Relaxed structures: Fm-3m LiCl(100) on Pm-3m Ca3BiN(110)

8 cells of LiCl(100) on 3 of Ca3BiN(110), with [011] along [1-10]; the film is strained by +1.8% and −4.0% in the plane and +0.9% along its normal. The learned potential PET-MAD placed the film on the substrate, for up to three pairs of terminations. DFT then relaxed up to 6 Å on each side of the interface, with the rest of the substrate held and the rest of the film rigid, and the same atoms of each slab alone.

The interface (21 Bi, 63 Ca, 64 Cl, 64 Li and 21 N atoms), relaxed in r2SCAN+rVV10:
233
Lattice="0 6.897 0 -14.6308 0 0 0 0 57.6" pbc="T T F"
Ca -12.195 5.337 6.81
Ca -7.319 5.337 6.81
Ca -2.442 5.337 6.81
Ca -9.753 3.282 8.129
Ca -4.876 3.282 8.129
Ca 0.001 3.282 8.129
N -12.196 3.603 8.169
N -7.319 3.603 8.169
N -2.442 3.603 8.169
Bi -9.756 6.813 8.163
Bi -4.879 6.813 8.163
Bi -0.002 6.813 8.163
Ca -12.191 1.623 9.693
Ca -7.314 1.623 9.693
Ca -2.437 1.623 9.693
Ca -12.191 5.089 10.001
Ca -7.314 5.089 10.001
Ca -2.437 5.089 10.001
N -12.194 0.005 11.601
Ca -9.753 0.014 11.584
N -7.317 0.005 11.601
Ca -4.876 0.014 11.584
N -2.44 0.005 11.601
Ca 0.001 0.014 11.584
Bi -9.756 3.398 11.599
Bi -4.88 3.398 11.599
Bi -0.003 3.398 11.599
Ca -12.192 1.724 13.291
Ca -7.315 1.724 13.291
Ca -2.438 1.724 13.291
Ca -12.192 5.173 13.291
Ca -7.315 5.173 13.291
Ca -2.438 5.173 13.291
Bi -9.754 0 15.015
Bi -4.877 0 15.015
Bi 0 0 15.015
N -12.192 3.449 15.015
Ca -9.754 3.449 15.015
N -7.315 3.449 15.015
Ca -4.877 3.449 15.015
N -2.438 3.449 15.015
Ca 0 3.449 15.015
Ca -12.192 1.724 16.74
Ca -7.315 1.724 16.74
Ca -2.438 1.724 16.74
Ca -12.192 5.173 16.74
Ca -7.315 5.173 16.74
Ca -2.438 5.173 16.74
N -12.192 0 18.464
Ca -9.754 0 18.464
N -7.315 0 18.464
Ca -4.877 0 18.464
N -2.438 0 18.464
Ca 0 0 18.464
Bi -9.754 3.449 18.464
Bi -4.877 3.449 18.464
Bi 0 3.449 18.464
Ca -12.192 1.724 20.188
Ca -7.315 1.724 20.188
Ca -2.438 1.724 20.188
Ca -12.192 5.173 20.188
Ca -7.315 5.173 20.188
Ca -2.438 5.173 20.188
Bi -9.754 0 21.913
Bi -4.877 0 21.913
Bi 0 0 21.913
N -12.192 3.449 21.913
Ca -9.754 3.449 21.913
N -7.315 3.449 21.913
Ca -4.877 3.449 21.913
N -2.438 3.449 21.913
Ca 0 3.449 21.913
Ca -12.192 1.724 23.637
Ca -7.315 1.724 23.637
Ca -2.438 1.724 23.637
Ca -12.192 5.173 23.637
Ca -7.315 5.173 23.637
Ca -2.438 5.173 23.637
Bi -9.756 3.403 25.347
Ca -14.618 0 25.369
N -12.198 0.005 25.361
Ca -9.754 0.028 25.355
N -7.313 0.003 25.351
Ca -4.894 0.005 25.364
Bi -4.866 3.439 25.358
Bi -0.007 3.42 25.364
N -2.442 6.888 25.364
Ca -12.151 5.092 26.939
Ca -2.437 1.684 27.042
Ca -7.371 5.112 26.965
Ca -2.42 5.155 27.048
Ca -7.323 1.622 27.244
Ca -12.19 1.607 27.267
Ca -4.93 3.374 28.725
N -12.194 3.618 28.738
N -7.316 3.574 28.715
Ca -9.758 3.304 28.787
Ca -14.572 3.353 28.76
Bi -9.717 6.807 28.816
Bi -4.836 0.029 28.852
N -2.432 3.443 28.857
Bi -0.104 6.85 28.875
Li -2.432 1.762 29.91
Ca -7.289 5.175 30.242
Ca -12.168 5.34 30.153
Ca -2.53 5.076 30.365
Li -5.816 1.53 31.386
Cl -4.932 3.88 31.664
Cl -8.249 3.981 32.646
Cl -0.835 4.316 32.618
Cl -7.719 0.427 32.667
Cl -11.802 4.137 32.709
Cl -4.119 0.315 32.829
Cl -11.56 0.583 32.781
Li -9.644 2.079 32.805
Li -13.337 2.297 32.855
Li -9.761 5.789 32.922
Cl -0.488 0.816 32.993
Li -5.864 5.664 33.082
Li -13.637 5.894 33.114
Li -2.114 6.201 33.334
Li -7.817 0.584 35.333
Li -4.242 0.662 35.301
Cl -9.733 2.28 35.343
Li -7.901 3.949 35.293
Li -11.571 0.591 35.373
Cl -6.071 2.288 35.42
Cl -13.355 2.382 35.434
Li -0.677 3.994 35.393
Li -11.562 4.057 35.415
Cl -9.729 5.748 35.388
Cl -6.059 5.667 35.412
Li -0.579 0.734 35.46
Cl -2.442 2.327 35.505
Cl -2.44 5.738 35.534
Cl -13.417 5.779 35.472
Li -4.247 3.914 35.621
Cl -11.563 0.583 38.002
Cl -7.906 0.583 38.002
Cl -4.248 0.583 38.002
Cl -0.59 0.583 38.002
Li -13.392 2.307 38.002
Li -9.735 2.307 38.002
Li -6.077 2.307 38.002
Li -2.419 2.307 38.002
Cl -11.563 4.031 38.002
Cl -7.906 4.031 38.002
Cl -4.248 4.031 38.002
Cl -0.59 4.031 38.002
Li -13.392 5.755 38.002
Li -9.735 5.755 38.002
Li -6.077 5.755 38.002
Li -2.419 5.755 38.002
Li -11.563 0.583 40.566
Li -7.906 0.583 40.566
Li -4.248 0.583 40.566
Li -0.59 0.583 40.566
Cl -13.392 2.307 40.566
Cl -9.735 2.307 40.566
Cl -6.077 2.307 40.566
Cl -2.419 2.307 40.566
Li -11.563 4.031 40.566
Li -7.906 4.031 40.566
Li -4.248 4.031 40.566
Li -0.59 4.031 40.566
Cl -13.392 5.755 40.566
Cl -9.735 5.755 40.566
Cl -6.077 5.755 40.566
Cl -2.419 5.755 40.566
Cl -11.563 0.583 43.13
Cl -7.906 0.583 43.13
Cl -4.248 0.583 43.13
Cl -0.59 0.583 43.13
Li -13.392 2.307 43.13
Li -9.735 2.307 43.13
Li -6.077 2.307 43.13
Li -2.419 2.307 43.13
Cl -11.563 4.031 43.13
Cl -7.906 4.031 43.13
Cl -4.248 4.031 43.13
Cl -0.59 4.031 43.13
Li -13.392 5.755 43.13
Li -9.735 5.755 43.13
Li -6.077 5.755 43.13
Li -2.419 5.755 43.13
Li -11.563 0.583 45.693
Li -7.906 0.583 45.693
Li -4.248 0.583 45.693
Li -0.59 0.583 45.693
Cl -13.392 2.307 45.693
Cl -9.735 2.307 45.693
Cl -6.077 2.307 45.693
Cl -2.419 2.307 45.693
Li -11.563 4.031 45.693
Li -7.906 4.031 45.693
Li -4.248 4.031 45.693
Li -0.59 4.031 45.693
Cl -13.392 5.755 45.693
Cl -9.735 5.755 45.693
Cl -6.077 5.755 45.693
Cl -2.419 5.755 45.693
Cl -11.564 0.581 48.229
Cl -7.906 0.581 48.229
Cl -4.248 0.581 48.229
Cl -0.591 0.581 48.229
Cl -11.564 4.029 48.229
Cl -7.906 4.029 48.229
Cl -4.248 4.029 48.229
Cl -0.591 4.029 48.229
Li -13.385 2.312 48.296
Li -9.727 2.312 48.296
Li -6.07 2.312 48.296
Li -2.412 2.312 48.296
Li -13.385 5.761 48.296
Li -9.727 5.761 48.296
Li -6.07 5.761 48.296
Li -2.412 5.761 48.296
Li -11.562 0.584 50.671
Li -7.904 0.584 50.671
Li -4.246 0.584 50.671
Li -0.589 0.584 50.671
Li -11.562 4.032 50.671
Li -7.904 4.032 50.671
Li -4.246 4.032 50.671
Li -0.589 4.032 50.671
Cl -13.39 2.304 50.849
Cl -9.732 2.304 50.849
Cl -6.075 2.304 50.849
Cl -2.417 2.304 50.849
Cl -13.39 5.752 50.849
Cl -9.732 5.752 50.849
Cl -6.075 5.752 50.849
Cl -2.417 5.752 50.849

The strained slab of Fm-3m LiCl(100) alone (64 Cl and 64 Li atoms), relaxed in r2SCAN+rVV10:
128
Lattice="0 6.897 0 -14.6308 0 0 0 0 32" pbc="T T F"
Cl -11.562 0.507 6.995
Cl -7.903 0.52 6.997
Cl -4.247 0.519 7.002
Cl -0.588 0.518 7.002
Cl -11.567 3.961 6.993
Cl -7.91 3.966 6.998
Cl -4.25 3.968 7.003
Cl -0.591 3.964 6.999
Li -13.399 2.243 7.185
Li -9.735 2.239 7.184
Li -6.081 2.248 7.188
Li -2.423 2.247 7.189
Li -13.398 5.695 7.186
Li -9.742 5.688 7.191
Li -6.08 5.696 7.183
Li -2.424 5.692 7.191
Li -11.565 0.523 9.54
Li -7.907 0.524 9.534
Li -4.252 0.521 9.537
Li -0.594 0.524 9.542
Li -11.566 3.968 9.536
Li -7.908 3.975 9.543
Li -0.591 3.971 9.546
Cl -13.393 2.244 9.617
Cl -9.738 2.243 9.62
Cl -6.08 2.247 9.62
Cl -2.421 2.242 9.62
Li -4.252 3.972 9.554
Cl -13.393 5.692 9.624
Cl -9.735 5.693 9.62
Cl -6.077 5.692 9.622
Cl -2.42 5.695 9.623
Cl -11.566 0.521 12.16
Cl -7.908 0.521 12.16
Cl -4.25 0.521 12.16
Cl -0.592 0.521 12.16
Li -13.394 2.245 12.16
Li -9.737 2.245 12.16
Li -6.079 2.245 12.16
Li -2.421 2.245 12.16
Cl -11.566 3.969 12.16
Cl -7.908 3.969 12.16
Cl -4.25 3.969 12.16
Cl -0.592 3.969 12.16
Li -13.394 5.694 12.16
Li -9.737 5.694 12.16
Li -6.079 5.694 12.16
Li -2.421 5.694 12.16
Li -11.566 0.521 14.724
Li -7.908 0.521 14.724
Li -4.25 0.521 14.724
Li -0.592 0.521 14.724
Cl -13.394 2.245 14.724
Cl -9.737 2.245 14.724
Cl -6.079 2.245 14.724
Cl -2.421 2.245 14.724
Li -11.566 3.969 14.724
Li -7.908 3.969 14.724
Li -4.25 3.969 14.724
Li -0.592 3.969 14.724
Cl -13.394 5.694 14.724
Cl -9.737 5.694 14.724
Cl -6.079 5.694 14.724
Cl -2.421 5.694 14.724
Cl -11.566 0.521 17.288
Cl -7.908 0.521 17.288
Cl -4.25 0.521 17.288
Cl -0.592 0.521 17.288
Li -13.394 2.245 17.288
Li -9.737 2.245 17.288
Li -6.079 2.245 17.288
Li -2.421 2.245 17.288
Cl -11.566 3.969 17.288
Cl -7.908 3.969 17.288
Cl -4.25 3.969 17.288
Cl -0.592 3.969 17.288
Li -13.394 5.694 17.288
Li -9.737 5.694 17.288
Li -6.079 5.694 17.288
Li -2.421 5.694 17.288
Li -11.566 0.521 19.852
Li -7.908 0.521 19.852
Li -4.25 0.521 19.852
Li -0.592 0.521 19.852
Cl -13.394 2.245 19.852
Cl -9.737 2.245 19.852
Cl -6.079 2.245 19.852
Cl -2.421 2.245 19.852
Li -11.566 3.969 19.852
Li -7.908 3.969 19.852
Li -4.25 3.969 19.852
Li -0.592 3.969 19.852
Cl -13.394 5.694 19.852
Cl -9.737 5.694 19.852
Cl -6.079 5.694 19.852
Cl -2.421 5.694 19.852
Cl -11.566 0.519 22.387
Cl -7.908 0.519 22.387
Cl -4.25 0.519 22.387
Cl -0.593 0.519 22.387
Cl -11.566 3.967 22.387
Cl -7.908 3.967 22.387
Cl -4.25 3.967 22.387
Cl -0.593 3.967 22.387
Li -13.387 2.25 22.454
Li -9.729 2.25 22.454
Li -6.072 2.25 22.454
Li -2.414 2.25 22.454
Li -13.387 5.699 22.454
Li -9.729 5.699 22.454
Li -6.072 5.699 22.454
Li -2.414 5.699 22.454
Li -11.564 0.522 24.829
Li -7.906 0.522 24.829
Li -4.248 0.522 24.829
Li -0.591 0.522 24.829
Li -11.564 3.97 24.829
Li -7.906 3.97 24.829
Li -4.248 3.97 24.829
Li -0.591 3.97 24.829
Cl -13.392 2.242 25.007
Cl -9.734 2.242 25.007
Cl -6.077 2.242 25.007
Cl -2.419 2.242 25.007
Cl -13.392 5.69 25.007
Cl -9.734 5.69 25.007
Cl -6.077 5.69 25.007
Cl -2.419 5.69 25.007
